Relaxed structures from a DFT study of these cases:
- solid Ru(C13H19)2 (C13H19 has SMILES C=C(C)[CH-]C1=CCC2CC1C2(C)C); molecular crystal, 2 formula units per primitive cell, hypothetical packing copied from the Fe analogue
- gaseous Ru(C13H19)2 (C13H19 has SMILES C=C(C)[CH-]C1=CCC2CC1C2(C)C); 2 formula units per primitive cell, hypothetical packing copied from the Fe analogue

They can include metastable forms, forms that only their symmetry keeps from distorting, and reference structures, such as a clean host or a free molecule. Many lattices were held, and may come from another functional.

The crystal (Ru(C13H19)2), relaxed in rev-vdW-DF2 with the lattice free:
{"group": "P2_1", "cell": {"a": 8.449, "b": 11.701, "c": 11.709, "beta": 109.96}, "sites": [["C", "2a", 0.0122, 0.7439, 0.3566], ["C", "2a", 0.0129, 0.9371, 0.668], ["C", "2a", 0.1094, 0.1639, 0.4889], ["C", "2a", 0.1308, 0.2332, 0.5945], ["C", "2a", 0.2, 0.9577, 0.7042], ["C", "2a", 0.2001, 0.043, 0.3416], ["C", "2a", 0.2027, 0.0271, 0.1226], ["C", "2a", 0.2404, 0.1288, 0.4445], ["C", "2a", 0.2413, 0.6789, 0.0552], ["C", "2a", 0.2596, 0.6041, 0.1665], ["C", "2a", 0.2678, 0.6814, 0.8433], ["C", "2a", 0.2704, 0.2188, 0.2179], ["C", "2a", 0.2751, 0.0908, 0.2437], ["C", "2a", 0.2812, 0.0294, 0.8072], ["C", "2a", 0.2862, 0.4904, 0.9397], ["C", "2a", 0.2877, 0.2881, 0.6557], ["C", "2a", 0.2948, 0.9094, 0.6358], ["C", "2a", 0.3152, 0.6182, 0.9647], ["C", "2a", 0.338, 0.9484, 0.3687], ["C", "2a", 0.3952, 0.7596, 0.0898], ["C", "2a", 0.4127, 0.1616, 0.4954], ["C", "2a", 0.4319, 0.5459, 0.2157], ["C", "2a", 0.4442, 0.0358, 0.3272], ["C", "2a", 0.4502, 0.0723, 0.8428], ["C", "2a", 0.4653, 0.6105, 0.562], ["C", "2a", 0.492, 0.6597, 0.0558], ["H", "2a", 0.0105, 0.3546, 0.2948], ["H", "2a", 0.0133, 0.6221, 0.5529], ["H", "2a", 0.0352, 0.2387, 0.7434], ["H", "2a", 0.0459, 0.4312, 0.4316], ["H", "2a", 0.0511, 0.5043, 0.2985], ["H", "2a", 0.0667, 0.0168, 0.3101], ["H", "2a", 0.0725, 0.8283, 0.3805], ["H", "2a", 0.0781, 0.0619, 0.0691], ["H", "2a", 0.1094, 0.6781, 0.3929], ["H", "2a", 0.1139, 0.7162, 0.0167], ["H", "2a", 0.1329, 0.6688, 0.7909], ["H", "2a", 0.1405, 0.247, 0.1671], ["H", "2a", 0.1561, 0.4746, 0.8785], ["H", "2a", 0.162, 0.5365, 0.1425], ["H", "2a", 0.1879, 0.9347, 0.1334], ["H", "2a", 0.2011, 0.0672, 0.8537], ["H", "2a", 0.2185, 0.8667, 0.552], ["H", "2a", 0.2356, 0.6567, 0.2373], ["H", "2a", 0.2862, 0.038, 0.0686], ["H", "2a", 0.2909, 0.7739, 0.8534], ["H", "2a", 0.2963, 0.3278, 0.7423], ["H", "2a", 0.2978, 0.8744, 0.3079], ["H", "2a", 0.3079, 0.4389, 0.0222], ["H", "2a", 0.3179, 0.271, 0.3007], ["H", "2a", 0.34, 0.6478, 0.7879], ["H", "2a", 0.3475, 0.2381, 0.1607], ["H", "2a", 0.3529, 0.3365, 0.6053], ["H", "2a", 0.3668, 0.5586, 0.4954], ["H", "2a", 0.3715, 0.4583, 0.8936], ["H", "2a", 0.3793, 0.8329, 0.0283], ["H", "2a", 0.3909, 0.9198, 0.4634], ["H", "2a", 0.3985, 0.6816, 0.5883], ["H", "2a", 0.4085, 0.1809, 0.982], ["H", "2a", 0.4142, 0.8659, 0.6812], ["H", "2a", 0.4242, 0.4602, 0.2488], ["H", "2a", 0.4431, 0.7883, 0.1846], ["H", "2a", 0.4469, 0.2481, 0.5282], ["H", "2a", 0.4689, 0.5043, 0.7178], ["Ru", "2a", 0.3172, 0.0992, 0.6444]]}

A free molecule (26 C, 38 H and 1 Ru atoms), relaxed in rev-vdW-DF2:
65
pbc="F F F"
H 3.883 3.75 3.127
H 4.2 2.061 3.584
H 3.258 3.111 4.665
H 0.991 3.899 4.077
H 1.605 4.544 2.539
H 0.2 3.457 2.544
H -3.896 -3.76 -3.098
H -4.677 -4.212 -1.565
H -4.838 -2.556 -2.19
H -2.525 -5.09 -0.722
H -1.039 -4.108 -0.709
H -1.736 -4.646 -2.252
H -0.109 3.494 -3.192
H -0.41 1.802 -3.632
H 1.254 2.35 -3.271
H 1.952 0.138 -3.737
H 3.112 -1.164 -3.371
H 3.209 0.369 -2.485
H 2.255 -0.443 1.764
H 3.631 0.329 2.624
H -2.865 -0.03 -0.432
H -4.211 -0.779 -1.356
H -0.002 -0.311 2.977
H -0.509 1.29 3.521
H -1.749 -3.042 1.416
H -2.114 -1.332 1.648
H 1.79 0.76 4.402
H -4.06 -2.521 0.56
H 3.236 2.193 0.9
H -2.305 -1.471 -2.935
H -2.04 1.474 -1.878
H -1.794 2.134 -0.197
H 1.885 -2.063 -0.004
H 3.046 -0.694 -0.321
H -1.018 1.629 1.276
H 0.221 -2.247 0.466
H 2.031 2.539 -1.043
H -0.062 -1.011 -3.261
C 3.446 2.859 3.608
C 1.171 3.65 3.017
C -4.142 -3.4 -2.086
C -1.984 -4.28 -1.241
C 0.197 2.453 -2.985
C 2.507 -0.355 -2.926
C 2.599 0.463 2.275
C -3.23 -0.953 -0.895
C 0.215 0.768 2.869
C -1.927 -2.096 0.872
C 1.647 1.045 3.345
C -3.169 -2.225 -0.019
C 2.402 1.803 1.507
C -2.243 -1.679 -1.854
C 2.136 2.473 2.918
C -2.864 -3.038 -1.326
C -1.323 1.691 -1.078
C 2.058 -1.121 -0.529
C -0.017 1.237 1.432
C -0.669 -1.77 0.067
C 1.065 2.238 -0.62
C 0.238 -1.227 -2.228
C -0.041 2.132 -1.529
C 1.595 -0.926 -1.867
C 1.092 1.796 0.744
C -0.823 -1.587 -1.332
Ru 0.264 0.205 -0.578
